Relaxed structures from a DFT study of an adlayer of iPr-dad on Si-terminated NiSi2(111)

They can include metastable forms and reference structures, such as a clean host or a free molecule. Learned potentials proposed many of the starting structures, and made any amorphous part.

A slab (C40H80N10Ni48Si96), relaxed in rev-vdW-DF2 with the first 72 atoms held:
274
Lattice="13.3188 0 0 -6.6594 11.5344 0 0 0 32.5" pbc="T T F"
Si 2.22 0 6
Si 8.879 0 6
Si -1.11 1.922 6
Si 5.549 1.922 6
Si 2.22 3.845 6
Si 8.879 3.845 6
Si -1.11 5.767 6
Si 5.55 5.767 6
Si -4.44 7.69 6
Si 2.22 7.69 6
Si -1.11 9.612 6
Si 5.55 9.612 6
Ni 4.44 0 6.785
Ni 11.099 0 6.785
Ni 1.11 1.922 6.785
Ni 7.769 1.922 6.785
Ni -2.22 3.845 6.785
Ni 4.44 3.845 6.785
Ni 1.11 5.767 6.785
Ni 7.769 5.767 6.785
Ni -2.22 7.69 6.785
Ni 4.44 7.69 6.785
Ni -5.549 9.612 6.785
Ni 1.11 9.612 6.785
Si 0 0 7.57
Si 6.659 0 7.57
Si 3.33 1.922 7.57
Si 9.989 1.922 7.57
Si 0 3.845 7.57
Si 6.659 3.845 7.57
Si -3.33 5.767 7.57
Si 3.33 5.767 7.57
Si 0 7.69 7.57
Si 6.659 7.69 7.57
Si -3.33 9.612 7.57
Si 3.33 9.612 7.57
Si 4.44 0 9.139
Si 11.099 0 9.139
Si 1.11 1.922 9.139
Si 7.769 1.922 9.139
Si -2.22 3.845 9.139
Si 4.44 3.845 9.139
Si 1.11 5.767 9.139
Si 7.769 5.767 9.139
Si -2.22 7.69 9.139
Si 4.44 7.69 9.139
Si -5.549 9.612 9.139
Si 1.11 9.612 9.139
Ni 0 0 9.924
Ni 6.659 0 9.924
Ni 3.33 1.922 9.924
Ni 9.989 1.922 9.924
Ni 0 3.845 9.924
Ni 6.659 3.845 9.924
Ni -3.33 5.767 9.924
Ni 3.33 5.767 9.924
Ni 0 7.69 9.924
Ni 6.659 7.69 9.924
Ni -3.33 9.612 9.924
Ni 3.33 9.612 9.924
Si 2.22 0 10.709
Si 8.879 0 10.709
Si -1.11 1.922 10.709
Si 5.549 1.922 10.709
Si 2.22 3.845 10.709
Si 8.879 3.845 10.709
Si -1.11 5.767 10.709
Si 5.55 5.767 10.709
Si -4.44 7.69 10.709
Si 2.22 7.69 10.709
Si -1.11 9.612 10.709
Si 5.55 9.612 10.709
Si 0.001 0.01 12.259
Si 9.979 1.911 12.271
Si 3.349 1.959 12.289
Si 0.013 3.861 12.328
Si 6.65 3.861 12.279
Si -3.3 5.773 12.3
Si 3.329 5.792 12.293
Si 0.029 7.701 12.308
Si 6.668 7.7 12.284
Si -3.311 9.632 12.271
Si 3.332 9.61 12.285
Si 0.003 11.51 12.303
Ni 2.221 0.037 13.022
Ni 5.581 1.932 13.023
Ni 12.191 1.879 13.035
Ni 8.859 3.834 13.033
Ni 5.54 5.793 13.032
Ni -4.402 7.709 13.034
Ni 5.55 9.625 13.01
Ni 2.227 11.525 13.03
Ni 2.248 3.877 13.095
Ni -1.073 5.8 13.11
Ni 2.245 7.701 13.096
Ni -1.133 9.576 13.116
Si 4.453 0.033 13.799
Si 1.095 1.956 13.833
Si -2.212 3.833 13.765
Si 7.766 5.786 13.787
Si -5.535 9.628 13.775
Si 7.782 1.867 13.89
Si 4.492 3.855 13.888
Si 1.149 5.804 13.941
Si 4.446 7.699 13.93
Si 1.123 9.619 13.872
Si 4.392 11.497 13.929
Si -2.235 7.651 13.998
Si 5.595 9.608 15.326
Si 2.228 0.113 15.364
Si 5.611 1.921 15.44
Si 12.155 1.862 15.421
Si 8.814 3.816 15.365
Si -4.439 7.716 15.425
Si 2.283 3.896 15.525
Si 5.573 5.819 15.468
Si -1.216 9.557 15.527
Si 2.22 11.457 15.516
Si -1.062 5.724 15.572
Si 2.291 7.825 15.648
Ni 11.069 3.784 16
Ni 7.739 5.868 16.036
Ni -5.519 9.649 16.046
Ni 4.421 0.061 16.066
Ni 1.07 1.99 16.131
Ni 0.937 9.671 16.129
Ni 7.807 1.894 16.18
Ni 4.592 3.843 16.171
Ni 1.171 5.806 16.232
Ni 4.556 7.757 16.268
Ni 4.43 11.457 16.311
Ni -2.368 7.465 16.496
Si -6.613 11.524 16.688
Si -3.351 9.73 16.782
Si 3.338 1.985 16.891
Si 9.79 5.438 16.907
Si 10.007 1.964 17.006
Si 6.912 3.926 17.042
Si 3.52 5.807 16.999
Si 0.006 7.787 16.997
Si 6.54 0.08 17.103
Si -0.184 3.751 17.092
Si 6.801 7.768 17.181
Si 4.505 9.51 17.703
H 2.181 0.205 18.389
H 0.98 6.04 18.474
C -1.884 7.252 18.538
C -3.079 7.981 18.518
N -3.123 9.385 18.465
H 1.95 9.732 18.456
H 2.066 11.475 18.512
H -0.563 1.748 18.553
N 7.786 4.167 18.588
C 9.146 4.7 18.713
C 1.082 4.981 18.689
N 3.424 5.287 18.718
N -0.595 7.83 18.698
H 12.348 0.067 18.836
N 10.328 2.506 18.808
H -1.943 6.185 18.818
H -4.014 7.451 18.754
H 4.566 1.181 18.937
N -0.085 4.205 18.856
C 2.319 4.496 18.909
H 5.558 7.063 19.038
N 6.295 0.1 19.067
H 2.461 3.44 19.137
H -5.532 10.493 19.098
C 1.863 10.593 19.134
H 2.059 7.4 19.242
C 6.231 7.936 19.159
C 12.33 1.059 19.289
C 10.069 3.715 19.27
H 5.417 5.245 19.34
N 5.363 9.15 19.256
C -4.647 11.12 19.282
H 10.264 0.591 19.445
H 9.136 5.575 19.39
H 8.16 1.553 19.453
H 6.233 3.249 19.497
C 5.26 0.696 19.645
H -0.036 9.715 19.579
C -3.44 10.265 19.577
H -2.589 10.976 19.607
C 10.902 1.442 19.7
H 4.351 2.95 19.672
C 7.255 3.513 19.79
C 4.419 5.113 19.787
C 0.486 10.662 19.796
H 2.644 10.519 19.897
H -0.138 6.269 19.955
C -0.019 7.352 19.967
H 1.859 0.275 20.12
H -0.317 1.032 20.144
H -1.098 2.98 20.129
C 1.447 7.643 20.123
H 1.413 2.197 20.162
C -0.264 3.653 20.23
H 10.538 3.994 20.216
H 4.591 10.764 20.205
C 7.916 2.24 20.262
C 4.314 3.742 20.421
H 1.612 8.686 20.363
H 4.098 7.127 20.522
C 6.847 7.685 20.509
C 5.093 9.861 20.556
H 8.802 2.479 20.843
H 7.087 10.769 20.846
C 0.895 2.868 20.854
H 6.656 5.303 20.912
C 4.164 6.111 20.906
N 8.004 7.3 20.882
H -3.448 8.519 20.853
C -3.479 9.605 20.945
H 7.223 1.77 20.956
H 3.375 3.641 20.971
C 7.271 4.415 21.014
H -1.523 5.289 21.034
H 1.815 7.044 20.962
C 4.993 0.932 21.065
H 3.223 8.815 21.078
C 10.798 1.633 21.242
H 5.107 3.6 21.156
H 8.3 4.744 21.186
H -1.812 7.419 21.192
C -0.802 7.837 21.184
H -0.9 8.922 21.208
H 1.628 3.56 21.287
C -0.685 4.648 21.323
H 6.076 7.829 21.275
C 0.654 10.765 21.323
H 3.214 5.857 21.397
C 6.274 10.338 21.421
N 3.794 1.114 21.506
H -4.402 9.873 21.468
H 7.845 0.136 21.637
H 10.55 2.649 21.57
H 0.151 5.284 21.647
C 4.093 9.253 21.561
H -2.644 9.937 21.576
H 1.268 9.915 21.645
H 5.847 1.014 21.739
H 10.04 0.963 21.673
H 11.758 1.385 21.712
H 0.507 2.263 21.69
H 4.946 6.052 21.675
H -3.244 6.19 21.804
H 6.96 3.854 21.911
H -0.285 10.685 21.882
H -0.297 7.513 22.108
H 6.684 9.546 22.058
H 5.893 11.108 22.11
H -0.997 4.063 22.205
H 4.537 8.491 22.216
H 3.746 10.07 22.216
C 8.253 7.241 22.355
H -4.725 8.261 22.601
C 9.428 6.308 22.681
H 1.699 0.409 22.892
C 3.594 1.482 22.905
H 3.099 2.474 22.874
H 9.089 5.309 22.992
H 6.662 5.942 23.128
H 6.269 7.68 23.247
C 7.082 6.943 23.301
H 5.546 2.366 23.398
C 2.586 0.509 23.532
H -3.282 6.72 23.5
H -3.624 11.045 23.651
C 4.838 1.619 23.788
H 5.37 0.659 23.893
H 7.463 6.97 24.334
H 2.269 0.867 24.523
H 4.537 1.942 24.795

A slab (C40H80N10Ni48Si96), relaxed in rev-vdW-DF2 with the first 72 atoms held:
274
Lattice="13.3188 0 0 -6.6594 11.5344 0 0 0 32.5" pbc="T T F"
Si 2.22 0 6
Si 8.879 0 6
Si -1.11 1.922 6
Si 5.549 1.922 6
Si 2.22 3.845 6
Si 8.879 3.845 6
Si -1.11 5.767 6
Si 5.55 5.767 6
Si -4.44 7.69 6
Si 2.22 7.69 6
Si -1.11 9.612 6
Si 5.55 9.612 6
Ni 4.44 0 6.785
Ni 11.099 0 6.785
Ni 1.11 1.922 6.785
Ni 7.769 1.922 6.785
Ni -2.22 3.845 6.785
Ni 4.44 3.845 6.785
Ni 1.11 5.767 6.785
Ni 7.769 5.767 6.785
Ni -2.22 7.69 6.785
Ni 4.44 7.69 6.785
Ni -5.549 9.612 6.785
Ni 1.11 9.612 6.785
Si 0 0 7.57
Si 6.659 0 7.57
Si 3.33 1.922 7.57
Si 9.989 1.922 7.57
Si 0 3.845 7.57
Si 6.659 3.845 7.57
Si -3.33 5.767 7.57
Si 3.33 5.767 7.57
Si 0 7.69 7.57
Si 6.659 7.69 7.57
Si -3.33 9.612 7.57
Si 3.33 9.612 7.57
Si 4.44 0 9.139
Si 11.099 0 9.139
Si 1.11 1.922 9.139
Si 7.769 1.922 9.139
Si -2.22 3.845 9.139
Si 4.44 3.845 9.139
Si 1.11 5.767 9.139
Si 7.769 5.767 9.139
Si -2.22 7.69 9.139
Si 4.44 7.69 9.139
Si -5.549 9.612 9.139
Si 1.11 9.612 9.139
Ni 0 0 9.924
Ni 6.659 0 9.924
Ni 3.33 1.922 9.924
Ni 9.989 1.922 9.924
Ni 0 3.845 9.924
Ni 6.659 3.845 9.924
Ni -3.33 5.767 9.924
Ni 3.33 5.767 9.924
Ni 0 7.69 9.924
Ni 6.659 7.69 9.924
Ni -3.33 9.612 9.924
Ni 3.33 9.612 9.924
Si 2.22 0 10.709
Si 8.879 0 10.709
Si -1.11 1.922 10.709
Si 5.549 1.922 10.709
Si 2.22 3.845 10.709
Si 8.879 3.845 10.709
Si -1.11 5.767 10.709
Si 5.55 5.767 10.709
Si -4.44 7.69 10.709
Si 2.22 7.69 10.709
Si -1.11 9.612 10.709
Si 5.55 9.612 10.709
Si 0.003 0.011 12.263
Si 9.976 1.913 12.273
Si 3.35 1.954 12.294
Si 0.018 3.852 12.315
Si 6.647 3.851 12.283
Si -3.304 5.776 12.304
Si 3.328 5.796 12.294
Si 0.031 7.706 12.307
Si 6.663 7.704 12.281
Si -3.314 9.638 12.271
Si 3.334 9.612 12.293
Si 0.005 11.515 12.297
Ni 2.225 0.033 13.031
Ni 5.576 1.917 13.042
Ni 12.19 1.883 13.037
Ni 8.854 3.835 13.041
Ni 5.541 5.789 13.025
Ni -4.415 7.719 13.019
Ni 5.559 9.629 13.027
Ni 2.224 11.527 13.026
Ni 2.246 3.878 13.095
Ni -1.062 5.79 13.075
Ni 2.235 7.705 13.104
Ni -1.127 9.589 13.086
Si 4.448 0.017 13.836
Si 1.097 1.948 13.832
Si -2.213 3.839 13.759
Si 7.765 5.795 13.785
Si -5.53 9.632 13.81
Si 7.779 1.864 13.905
Si 4.492 3.848 13.878
Si 1.149 5.803 13.938
Si -2.231 7.664 13.914
Si 4.444 7.701 13.917
Si 1.115 9.628 13.893
Si 4.387 11.503 13.933
Si 2.225 0.091 15.384
Si 12.136 1.885 15.421
Si 8.806 3.833 15.381
Si -4.449 7.735 15.408
Si 5.592 9.616 15.356
Si 5.592 1.879 15.472
Si 2.289 3.885 15.511
Si -1.043 5.731 15.507
Si 5.576 5.819 15.453
Si -1.195 9.587 15.485
Si 2.214 11.473 15.513
Si 2.284 7.833 15.664
Ni 11.056 3.832 15.996
Ni 7.736 5.898 16.037
Ni 4.395 0.008 16.121
Ni 1.059 1.994 16.122
Ni -5.518 9.654 16.097
Ni 7.788 1.891 16.194
Ni 4.594 3.836 16.156
Ni 1.18 5.789 16.242
Ni 4.553 7.754 16.243
Ni 0.951 9.686 16.159
Ni -2.316 7.535 16.268
Ni 4.418 11.486 16.309
Si 0.029 0.005 16.686
Si 3.33 1.988 16.89
Si 9.806 5.538 16.888
Si -0.04 7.802 16.928
Si -3.329 9.637 16.868
Si 9.996 2.011 17.016
Si 6.895 3.945 17.017
Si 3.528 5.814 16.958
Si -0.202 3.761 17.065
Si 6.507 0.042 17.165
Si 6.787 7.785 17.201
Si 4.384 9.51 17.668
C -2.15 7.223 18.328
H 2.201 0.255 18.354
H 0.965 6.08 18.414
N -0.798 7.782 18.537
H 1.962 11.331 18.497
H -0.579 1.779 18.556
N 7.759 4.2 18.561
C 1.072 5.014 18.599
C 9.102 4.769 18.696
N 3.42 5.314 18.677
H -2.131 6.179 18.703
N -3.396 9.245 18.664
H 12.247 0.119 18.82
N 10.331 2.612 18.797
N -0.091 4.242 18.814
C 2.31 4.538 18.862
H 4.414 1.105 18.962
H 5.479 7.085 19.005
C -3.167 7.992 19.016
N 6.179 0.063 19.088
H 2.446 3.494 19.134
H 1.799 7.639 19.104
H 2.221 9.728 19.135
H -5.677 10.697 19.053
H 8.117 1.577 19.195
C 6.141 7.96 19.169
N 5.258 9.165 19.221
C 12.282 1.104 19.287
C 10.051 3.82 19.256
H 5.405 5.297 19.346
C -4.739 11.231 19.257
H 9.056 5.657 19.352
C 1.822 10.714 19.393
H 10.207 0.725 19.473
H 6.213 3.254 19.454
H -0.043 9.67 19.496
H 4.362 2.981 19.627
C 5.147 0.687 19.671
C 10.88 1.554 19.706
C 7.246 3.481 19.739
C -3.67 10.264 19.676
H -2.714 10.829 19.701
C 4.398 5.144 19.764
H -0.402 6.223 19.793
C -0.267 7.306 19.825
C 0.366 10.634 19.84
H -3.731 7.597 19.872
C 1.207 7.588 20.033
H 1.796 0.426 20.065
H -0.367 1.038 20.14
H 1.413 2.24 20.06
C 7.89 2.16 20.086
H -1.101 3.049 20.108
H 4.431 10.781 20.108
C -0.248 3.698 20.194
H 10.541 4.122 20.184
H 2.422 11.127 20.212
C 4.304 3.768 20.382
H 3.99 7.144 20.49
C 6.695 7.694 20.543
C 4.935 9.893 20.497
H 1.63 6.785 20.644
H 1.35 8.519 20.574
H 7.198 1.614 20.721
H 8.78 2.316 20.683
C 0.907 2.883 20.783
H 6.935 10.78 20.837
H 3.364 3.647 20.923
C 4.088 6.132 20.878
C 7.296 4.299 21.018
H 6.678 5.193 20.992
N 7.802 7.217 20.966
C -1.06 7.801 21.033
H 3.062 8.831 20.959
H -1.261 8.871 20.963
C 4.925 0.987 21.073
H 5.093 3.633 21.124
H -1.52 5.271 21.118
H -2.022 7.287 21.126
C -3.91 9.78 21.089
C 10.8 1.786 21.245
H 1.646 3.55 21.242
H 8.332 4.614 21.192
H -4.897 9.335 21.164
C -0.617 4.684 21.316
H 5.923 7.929 21.284
H 3.137 5.849 21.355
H -3.171 9.057 21.445
C 6.082 10.399 21.392
C 0.342 10.65 21.378
H 10.374 2.751 21.547
C 3.906 9.285 21.472
N 3.744 1.216 21.563
H 0.525 2.245 21.597
H 0.207 5.369 21.558
H 10.179 1.006 21.714
H 5.804 1.085 21.714
H 11.795 1.726 21.702
H 4.858 6.099 21.659
H 0.937 9.797 21.732
H -3.87 10.666 21.73
H 7.485 0.013 21.787
H -0.655 10.543 21.819
H 7.002 3.676 21.88
H -3.397 6.226 22.011
H -0.498 7.613 21.962
H 5.688 11.215 22.015
H 6.442 9.634 22.094
H 3.521 10.104 22.103
H -0.806 4.084 22.222
H 4.335 8.539 22.156
C 8.009 7.181 22.447
H 8.317 8.211 22.7
C 9.194 6.283 22.83
C 3.624 1.68 22.943
H 3.214 2.711 22.874
H 1.653 0.755 23.065
H 8.875 5.26 23.075
H 6.45 5.83 23.183
H 5.97 7.55 23.232
H 5.652 2.441 23.345
C 6.812 6.854 23.349
C 2.564 0.845 23.674
H -3.61 6.689 23.714
C 4.904 1.762 23.782
H 5.369 0.769 23.906
H -3.719 11.364 23.878
H 7.138 6.926 24.398
H 2.3 1.31 24.635
H 4.661 2.142 24.785
